Relaxed point defects in GaNCa (P4/nmm)

Each is one defect in a periodic cell, named by the atoms that it adds and removes. Nearby atoms may have rearranged, and its site needn't be the most stable one. Unless it was free, the lattice is the bulk crystal's, which may come from another functional.

One Ga vacancy (Ca16Ga15N16), relaxed in r2SCAN:
47
Lattice="-7.1237 -7.1237 0 7.1237 -7.1237 0 0 7.1237 7.5035" pbc="T T T"
N -6.233 -6.233 1.023
Ca -0.805 -11.662 1.121
Ca -0.9 -8.024 1.112
Ca 2.681 -8.024 1.112
Ca -4.538 -7.929 1.121
Ca -4.538 -4.538 1.121
Ca -0.9 -4.443 1.112
Ca 2.681 -4.443 1.112
Ca -0.805 -0.805 1.121
N -2.671 -9.795 1.273
N 0.89 -9.789 1.283
N -2.665 -6.233 1.283
N 0.89 -6.233 1.266
N 4.446 -6.233 1.283
N -2.671 -2.671 1.273
N 0.89 -2.677 1.283
Ga 0.89 -9.858 3.117
Ga -2.734 -6.233 3.117
Ga 0.89 -6.233 3.102
Ga 4.515 -6.233 3.117
Ga -2.671 -2.671 3.098
Ga 4.452 -2.671 3.098
Ga 0.89 -2.609 3.117
Ga -0.913 -8.037 4.344
Ga -0.913 -4.43 4.344
Ga 2.694 -4.43 4.344
Ga -4.43 -0.913 4.344
Ga -4.371 -4.371 4.358
Ga -0.972 -0.972 4.358
Ga 2.753 -0.972 4.358
Ga -0.972 2.753 4.358
N -0.91 -4.433 6.172
N 2.691 -4.433 6.172
N -4.433 -0.91 6.172
N -0.887 -0.887 6.185
N 2.668 -0.887 6.185
N 6.214 -0.91 6.172
N -0.887 2.668 6.185
N 2.668 2.668 6.185
Ca 0.89 -6.233 6.289
Ca -2.671 -2.671 6.427
Ca 0.89 -2.685 6.381
Ca 4.452 -2.671 6.427
Ca -2.685 0.89 6.381
Ca 0.89 0.89 6.363
Ca 4.465 0.89 6.381
Ca 0.89 4.465 6.381
